Relaxed structures: Amm2 La4O4Se3(110) on P63/mmc MoTe2(0001)

1 cell of La4O4Se3(110) on 11 of MoTe2(0001), with [1-10] along [5-4-10]; the film is strained by +0.9% and −4.6% in the plane and +1.5% along its normal. The learned potential PET-MAD placed the film on the substrate, for up to three pairs of terminations. DFT then relaxed up to 6 Å on each side of the interface, with the rest of the substrate held and the rest of the film rigid, and the same atoms of each slab alone.

The interface (40 La, 44 Mo, 40 O, 30 Se and 88 Te atoms), relaxed in r2SCAN+rVV10:
242
Lattice="-1.7729 9.2123 0 -12.4104 -3.0708 0 0 0 60.48" pbc="T T F"
Te -10.642 -2.047 7.319
Te -12.415 1.024 7.319
Te -8.87 1.024 7.319
Te -5.324 1.024 7.319
Te -1.778 1.024 7.319
Te -10.642 4.094 7.319
Te -7.097 4.094 7.319
Te -3.551 4.094 7.319
Te -8.87 7.165 7.319
Te -5.324 7.165 7.319
Te -1.778 7.165 7.319
Mo -12.417 -1.023 9.108
Mo -8.872 -1.023 9.108
Mo -5.326 -1.023 9.108
Mo -10.644 2.048 9.108
Mo -7.099 2.048 9.108
Mo -3.553 2.048 9.108
Mo -12.417 5.119 9.108
Mo -8.872 5.119 9.108
Mo -5.326 5.119 9.108
Mo -1.78 5.119 9.108
Mo -3.553 8.19 9.108
Te -10.643 -2.047 10.902
Te -12.416 1.024 10.902
Te -8.87 1.023 10.902
Te -5.325 1.024 10.902
Te -1.779 1.024 10.902
Te -10.643 4.094 10.902
Te -7.098 4.094 10.902
Te -3.552 4.094 10.902
Te -8.87 7.165 10.902
Te -5.325 7.165 10.902
Te -1.779 7.165 10.902
Te -12.41 -1.024 14.38
Te -8.865 -1.024 14.38
Te -5.319 -1.024 14.38
Te -10.637 2.047 14.38
Te -7.092 2.047 14.38
Te -3.546 2.047 14.38
Te -12.41 5.118 14.38
Te -8.865 5.118 14.38
Te -5.319 5.118 14.38
Te -1.773 5.118 14.38
Te -3.546 8.189 14.38
Mo -10.637 -2.047 16.176
Mo -12.41 1.024 16.176
Mo -8.865 1.024 16.176
Mo -5.319 1.024 16.176
Mo -1.773 1.024 16.176
Mo -10.637 4.094 16.176
Mo -7.092 4.094 16.176
Mo -3.546 4.094 16.176
Mo -8.865 7.165 16.176
Mo -5.319 7.165 16.176
Mo -1.773 7.165 16.176
Te -12.41 -1.024 17.971
Te -8.865 -1.024 17.971
Te -5.319 -1.024 17.971
Te -10.637 2.047 17.971
Te -7.092 2.047 17.971
Te -3.546 2.047 17.971
Te -12.41 5.118 17.971
Te -8.865 5.118 17.971
Te -5.319 5.118 17.971
Te -1.773 5.118 17.971
Te -3.546 8.189 17.971
Te -10.637 -2.047 21.5
Te -12.41 1.024 21.5
Te -8.865 1.024 21.5
Te -5.319 1.024 21.5
Te -1.773 1.024 21.5
Te -10.637 4.094 21.5
Te -7.092 4.094 21.5
Te -3.546 4.094 21.5
Te -8.865 7.165 21.5
Te -5.319 7.165 21.5
Te -1.773 7.165 21.5
Mo -12.41 -1.024 23.295
Mo -8.865 -1.024 23.295
Mo -5.319 -1.024 23.295
Mo -10.637 2.047 23.295
Mo -7.092 2.047 23.295
Mo -3.546 2.047 23.295
Mo -12.41 5.118 23.295
Mo -8.865 5.118 23.295
Mo -5.319 5.118 23.295
Mo -1.773 5.118 23.295
Mo -3.546 8.189 23.295
Te -10.637 -2.047 25.091
Te -12.41 1.024 25.091
Te -8.865 1.024 25.091
Te -5.319 1.024 25.091
Te -1.773 1.024 25.091
Te -10.637 4.094 25.091
Te -7.092 4.094 25.091
Te -3.546 4.094 25.091
Te -8.865 7.165 25.091
Te -5.319 7.165 25.091
Te -1.773 7.165 25.091
Te -12.42 -1.037 28.573
Te -8.886 -1.011 28.568
Te -5.341 -1.025 28.566
Te -10.622 2.033 28.562
Te -7.111 2.04 28.59
Te -3.552 2.038 28.607
Te -12.412 5.132 28.572
Te -8.867 5.106 28.557
Te -5.34 5.1 28.595
Te -1.795 5.115 28.568
Te -3.574 8.194 28.561
Mo -12.403 1.025 30.336
Mo -10.631 4.077 30.344
Mo -8.902 7.157 30.34
Mo -1.8 7.183 30.34
Mo -10.639 -2.028 30.38
Mo -8.872 1.011 30.395
Mo -5.353 1.007 30.374
Mo -1.759 0.998 30.393
Mo -7.127 4.081 30.389
Mo -3.56 4.093 30.389
Mo -5.341 7.169 30.365
Te -3.561 2.002 32.147
Te -12.404 5.11 32.124
Te -1.731 5.153 32.108
Te -5.374 -1.054 32.154
Te -12.399 -0.993 32.16
Te -8.865 -1.038 32.195
Te -10.652 2.048 32.173
Te -7.106 2.038 32.198
Te -8.901 5.131 32.163
Te -5.367 5.126 32.161
Te -3.567 8.152 32.166
O -3.49 -0.478 34.695
Se -0.082 0.153 34.846
La -3.404 4.083 34.854
Se -8.136 4.091 35.374
La -5.047 0.612 35.524
O -4.671 5.613 35.608
O -9.905 -0.167 35.669
La -12.149 4.1 35.676
Se -0.997 2.228 35.794
La -4.07 7.742 36.327
O -4.49 2.828 36.356
O -11.299 5.797 36.506
La -9.259 1.61 36.59
Se -8.092 7.15 36.586
Se -1.694 5.023 37.078
La -10.759 -1.542 37.162
O -10.956 3.181 37.322
O -3.647 0.187 37.42
La -5.883 4.609 37.377
Se -6.97 -0.006 37.814
La -3.014 2.259 38.318
La -9.902 5.203 38.251
O -4.92 6.58 38.312
O -10.428 0.499 38.418
Se -1.674 7.94 38.554
Se -7.848 2.747 39.217
O -4.51 3.857 39.204
O -9.419 -2.277 39.262
La -4.518 -1.009 39.266
La -11.815 2.119 39.288
Se -0.499 0.895 39.635
La -3.56 5.862 40.083
La -9.005 -0.135 40.193
O -4.014 1.135 40.215
O -10.91 4.131 40.175
Se -7.698 5.636 40.505
Se -1.464 3.444 41.024
O -10.507 1.435 41.122
La -5.414 2.793 41.133
La -12.249 5.821 41.11
O -4.809 7.62 41.111
Se -6.515 -1.387 41.601
La -9.561 3.442 41.997
O -4.538 4.797 42.025
O -10.016 -1.278 42.067
La -2.594 0.56 42.08
Se -1.327 6.311 42.377
Se -7.504 1.048 42.896
La -11.454 0.396 43.005
O -4.137 2.109 42.994
O -10.848 5.224 42.983
La -5.878 6.495 42.982
Se -1.917 8.5 43.473
O -3.645 -0.603 43.94
O -10.578 2.401 43.897
La -3.19 4.117 43.869
La -8.634 -1.836 43.952
Se -7.366 3.914 44.249
Se -1.133 1.722 44.769
O -10.176 -0.287 44.866
La -5.083 1.071 44.877
La -11.917 4.099 44.854
O -4.478 5.898 44.855
Se -7.956 6.104 45.345
La -9.229 1.72 45.741
O -4.207 3.075 45.769
O -11.458 6.213 45.812
La -4.036 8.05 45.824
Se -0.995 4.589 46.121
Se -7.172 -0.674 46.641
La -11.122 -1.326 46.749
O -3.805 0.387 46.739
O -10.517 3.502 46.727
La -5.546 4.773 46.726
Se -1.585 6.778 47.217
O -10.246 0.679 47.641
La -2.858 2.395 47.613
La -10.045 5.641 47.7
O -5.087 6.887 47.684
Se -7.041 2.089 48.006
Se -0.709 0.039 48.46
La -4.744 -0.656 48.593
La -11.597 2.391 48.575
O -4.087 4.178 48.553
O -9.802 -2.025 48.699
Se -7.546 4.244 49.1
O -3.85 1.292 49.417
La -8.929 0.007 49.474
La -3.623 6.315 49.468
O -11.017 4.469 49.565
Se -0.698 3.053 49.825
O -10.239 1.695 50.411
La -12.495 5.923 50.53
O -5.245 7.899 50.531
La -5.023 2.96 50.694
Se -8.459 7.019 50.655
Se -1.284 5.274 51.019
La -2.283 0.753 51.125
O -4.764 5.226 51.225
O -10.02 -1.093 51.605
La -9.558 3.73 51.553
Se -6.968 0.912 52.116
O -3.505 2.151 52.078
La -5.811 6.658 52.203
La -11.411 0.819 52.255
O -10.92 5.536 52.33
Se -2.368 7.71 52.309
La -8.48 -1.787 52.925
O -10.49 2.435 53.093
Se -6.981 3.09 53.209

The strained slab of Amm2 La4O4Se3(110) alone (40 La, 40 O and 30 Se atoms), relaxed in r2SCAN+rVV10:
110
Lattice="-1.7729 9.2123 0 -12.4104 -3.0708 0 0 0 32" pbc="T T F"
Se -0.171 0.006 6.717
O -3.715 -0.377 6.838
Se -6.968 3.055 6.924
La -3.705 3.903 6.866
O -10.009 0.01 7.743
Se -1.101 2.034 7.691
O -4.65 5.57 7.682
La -5.242 0.648 7.804
La -12.393 4.17 7.963
La -4.214 7.807 8.31
Se -7.949 6.845 8.505
La -9.169 1.699 8.614
O -4.334 2.83 8.643
O -11.396 5.89 8.662
Se -1.656 4.9 9.13
La -10.863 -1.407 9.164
O -10.85 3.281 9.353
La -5.825 4.569 9.542
O -3.719 0.179 9.606
Se -7.154 -0.591 9.812
La -9.985 5.34 10.414
O -4.92 6.569 10.426
O -10.386 0.542 10.499
La -2.955 2.249 10.458
Se -1.701 7.899 10.613
Se -7.788 2.668 11.244
O -9.518 -2.272 11.436
La -4.516 -1.02 11.401
La -11.779 2.128 11.356
O -4.492 3.86 11.356
Se -0.48 0.866 11.722
La -3.558 5.862 12.199
La -9.032 -0.145 12.31
O -10.897 4.136 12.274
O -4.028 1.123 12.362
Se -7.707 5.632 12.629
Se -1.474 3.44 13.148
O -10.517 1.431 13.246
La -12.258 5.816 13.234
O -4.818 7.616 13.235
La -5.423 2.788 13.257
Se -6.524 -1.391 13.725
La -9.57 3.438 14.121
O -4.547 4.793 14.149
O -10.025 -1.282 14.191
La -2.604 0.556 14.204
Se -1.336 6.306 14.501
Se -7.513 1.043 15.02
La -11.463 0.392 15.129
O -4.146 2.105 15.118
O -10.858 5.22 15.107
La -5.887 6.491 15.106
Se -1.926 8.496 15.597
O -10.587 2.397 16.021
La -3.199 4.112 15.993
La -8.643 -1.841 16.076
O -3.655 -0.608 16.064
Se -7.375 3.91 16.373
Se -1.142 1.718 16.892
O -10.185 -0.291 16.991
La -5.092 1.067 17.001
La -11.926 4.094 16.978
O -4.487 5.894 16.979
Se -7.965 6.1 17.469
La -9.238 1.716 17.865
O -4.216 3.071 17.893
O -11.467 6.208 17.936
La -4.045 8.046 17.948
Se -1.005 4.584 18.245
Se -7.182 -0.678 18.765
La -11.132 -1.33 18.873
O -3.814 0.383 18.863
O -10.526 3.498 18.851
La -5.556 4.769 18.85
Se -1.595 6.774 19.341
La -2.868 2.39 19.737
O -10.256 0.674 19.765
La -10.055 5.636 19.824
O -5.096 6.883 19.808
Se -7.05 2.085 20.13
Se -0.719 0.034 20.584
La -4.753 -0.66 20.718
La -11.607 2.387 20.7
O -4.096 4.174 20.677
O -9.811 -2.03 20.823
Se -7.555 4.24 21.224
O -3.859 1.288 21.541
La -8.939 0.003 21.598
La -3.632 6.311 21.592
O -11.026 4.465 21.689
Se -0.707 3.049 21.949
O -10.248 1.691 22.535
La -12.504 5.918 22.654
O -5.254 7.895 22.655
La -5.032 2.955 22.818
Se -8.468 7.014 22.779
Se -1.293 5.27 23.143
La -2.292 0.749 23.249
O -4.773 5.221 23.349
O -10.029 -1.097 23.729
La -9.567 3.726 23.677
Se -6.977 0.907 24.24
O -3.515 2.146 24.202
La -5.821 6.653 24.327
La -11.42 0.814 24.379
Se -2.377 7.705 24.433
O -10.929 5.531 24.454
La -8.489 -1.791 25.049
O -10.5 2.431 25.217
Se -6.99 3.085 25.333
